Relaxed crystal structures

MgHf3Mo (Pm-3m), relaxed in r2SCAN:
{"group": "Pm-3m", "cell": {"a": 6.76}, "sites": [["Mg", "3c", 0, 0.5, 0.5], ["Hf", "1b", 0.5, 0.5, 0.5], ["Hf", "8g", 0.2346, 0.2346, 0.2346], ["Mo", "3d", 0.5, 0, 0]]}

MgHf3Mo (P4/nmm), relaxed in r2SCAN:
{"group": "P4/nmm", "origin": 2, "cell": {"a": 3.322, "c": 18.875}, "sites": [["Mg", "2c", 0.25, 0.25, 0.053], ["Hf", "2c", 0.25, 0.25, 0.8323], ["Hf", "2c", 0.25, 0.25, 0.2738], ["Mo", "2c", 0.25, 0.25, 0.6381], ["Hf", "2c", 0.25, 0.25, 0.4409]]}

MgHf3Mo (P3), relaxed in r2SCAN:
{"group": "P3", "cell": {"a": 5.466, "c": 60.72}, "sites": [["Mo", "1a", 0, 0, 0], ["Hf", "1b", "1/3", "2/3", 0.0087], ["Hf", "1c", "2/3", "1/3", 0.9913], ["Mo", "3d", 0.8331, 0.6664, 0.0351], ["Mo", "3d", 0.1668, 0.3336, 0.965], ["Hf", "1b", "1/3", "2/3", 0.0614], ["Hf", "1c", "2/3", "1/3", 0.9386], ["Mo", "1c", "2/3", "1/3", 0.0699], ["Mo", "1b", "1/3", "2/3", 0.9301], ["Hf", "1a", 0, 0, 0.0789], ["Hf", "1a", 0, 0, 0.9211], ["Mo", "3d", 0.4984, -0.0025, 0.105], ["Mo", "3d", 0.5016, 0.0024, 0.895], ["Hf", "1a", 0, 0, 0.1319], ["Hf", "1a", 0, 0, 0.8681], ["Hf", "1b", "1/3", "2/3", 0.1448], ["Hf", "1c", "2/3", "1/3", 0.1453], ["Hf", "1b", "1/3", "2/3", 0.8547], ["Hf", "1c", "2/3", "1/3", 0.8552], ["Hf", "3d", 0.3208, -0.003, 0.1846], ["Hf", "1a", 0, 0, 0.2262], ["Hf", "1b", "1/3", "2/3", 0.2266], ["Hf", "1c", "2/3", "1/3", 0.2264], ["Hf", "3d", 0.3336, 0.0008, 0.2682], ["Hf", "1a", 0, 0, 0.3101], ["Hf", "1b", "1/3", "2/3", 0.3101], ["Hf", "1c", "2/3", "1/3", 0.3101], ["Hf", "3d", 0.3329, -0.0004, 0.3528], ["Hf", "1a", 0, 0, 0.3932], ["Hf", "1b", "1/3", "2/3", 0.3932], ["Hf", "1c", "2/3", "1/3", 0.3932], ["Mg", "3d", 0.3335, 0.0001, 0.4362], ["Mg", "1a", 0, 0, 0.4785], ["Mg", "1b", "1/3", "2/3", 0.4785], ["Mg", "1c", "2/3", "1/3", 0.4785], ["Mg", "3d", 0.3333, 0, 0.5209], ["Mg", "3d", 0.6667, 0, 0.5634], ["Mg", "1a", 0, 0, 0.6058], ["Mg", "1b", "1/3", "2/3", 0.6058], ["Mg", "1c", "2/3", "1/3", 0.6058], ["Hf", "3d", 0.6672, 0.0003, 0.6487], ["Hf", "1a", 0, 0, 0.6892], ["Hf", "1b", "1/3", "2/3", 0.689], ["Hf", "1c", "2/3", "1/3", 0.6891], ["Hf", "3d", 0.6669, -0.0008, 0.7321], ["Hf", "1a", 0, 0, 0.7738], ["Hf", "1b", "1/3", "2/3", 0.7735], ["Hf", "1c", "2/3", "1/3", 0.7733], ["Hf", "3d", 0.6788, 0.0027, 0.8154]]}

MgHf3Mo (P213), relaxed in r2SCAN:
{"group": "P2_13", "cell": {"a": 7.398}, "sites": [["Mo", "4a", 0.0569, 0.0569, 0.0569], ["Mg", "4a", 0.6826, 0.6826, 0.6826], ["Hf", "12b", 0.1195, 0.2092, 0.447]]}

Hf4Mo (P213), no spin, relaxed in r2SCAN:
{"group": "P2_13", "cell": {"a": 7.481}, "sites": [["Mo", "4a", 0.0796, 0.0796, 0.0796], ["Hf", "4a", 0.6745, 0.6745, 0.6745], ["Hf", "12b", 0.1232, 0.2073, 0.4544]]}

MgHf3Mo (P4/mmm), relaxed in r2SCAN:
{"group": "P4/mmm", "cell": {"a": 3.257, "c": 38.98}, "sites": [["Hf", "1a", 0, 0, 0], ["Mo", "2h", 0.5, 0.5, 0.0428], ["Hf", "2g", 0, 0, 0.0871], ["Mo", "2h", 0.5, 0.5, 0.1302], ["Hf", "2g", 0, 0, 0.1723], ["Hf", "2h", 0.5, 0.5, 0.2248], ["Mg", "2g", 0, 0, 0.281], ["Mg", "2h", 0.5, 0.5, 0.3336], ["Hf", "2g", 0, 0, 0.3905], ["Hf", "2h", 0.5, 0.5, 0.444], ["Hf", "1b", 0, 0, 0.5]]}

MgHf3Mo (P4/nmm), relaxed in r2SCAN:
{"group": "P4/nmm", "origin": 2, "cell": {"a": 3.194, "c": 20.323}, "sites": [["Mg", "2c", 0.25, 0.25, 0.0522], ["Hf", "2c", 0.25, 0.25, 0.8375], ["Hf", "2c", 0.25, 0.25, 0.2682], ["Hf", "2c", 0.25, 0.25, 0.6246], ["Mo", "2c", 0.25, 0.25, 0.4648]]}

MgHf3Mo (P4/nmm), relaxed in r2SCAN:
{"group": "P4/nmm", "origin": 2, "cell": {"a": 3.18, "c": 20.651}, "sites": [["Hf", "2c", 0.25, 0.25, 0.0498], ["Mg", "2c", 0.25, 0.25, 0.8373], ["Hf", "2c", 0.25, 0.25, 0.2735], ["Hf", "2c", 0.25, 0.25, 0.6239], ["Mo", "2c", 0.25, 0.25, 0.4654]]}

MgHf3 (P4/nmm), no spin, relaxed in r2SCAN:
{"group": "P4/nmm", "origin": 2, "cell": {"a": 3.163, "c": 17.788}, "sites": [["Mg", "2c", 0.25, 0.25, 0.0608], ["Hf", "2c", 0.25, 0.25, 0.8114], ["Hf", "2c", 0.25, 0.25, 0.3108], ["Hf", "2c", 0.25, 0.25, 0.563]]}

MgHf3Mo (C2/m), relaxed in r2SCAN:
{"group": "C2/m", "cell": {"a": 11.132, "b": 3.397, "c": 44.006, "beta": 90.09}, "sites": [["Mg", "4i", 0.035, 0, 0.4092], ["Mg", "4i", 0.1503, 0, 0.484], ["Mg", "4i", 0.2588, 0, 0.5707], ["Mg", "4i", 0.4356, 0, 0.4608], ["Hf", "4i", 0.0302, 0, 0.1603], ["Hf", "4i", 0.0728, 0, 0.912], ["Hf", "4i", 0.1305, 0, 0.2318], ["Hf", "4i", 0.142, 0, 0.7508], ["Hf", "4i", 0.1673, 0, 0.9809], ["Hf", "4i", 0.2371, 0, 0.8195], ["Hf", "4i", 0.2516, 0, 0.3067], ["Hf", "4i", 0.3401, 0, 0.8917], ["Hf", "4i", 0.342, 0, 0.3751], ["Hf", "4i", 0.3796, 0, 0.6454], ["Hf", "4i", 0.44, 0, 0.9634], ["Hf", "4i", 0.4742, 0, 0.7126], ["Mo", "4i", 0.0685, 0, 0.6676], ["Mo", "4i", 0.2334, 0, 0.0625], ["Mo", "4i", 0.3457, 0, 0.1343], ["Mo", "4i", 0.4564, 0, 0.2063]]}
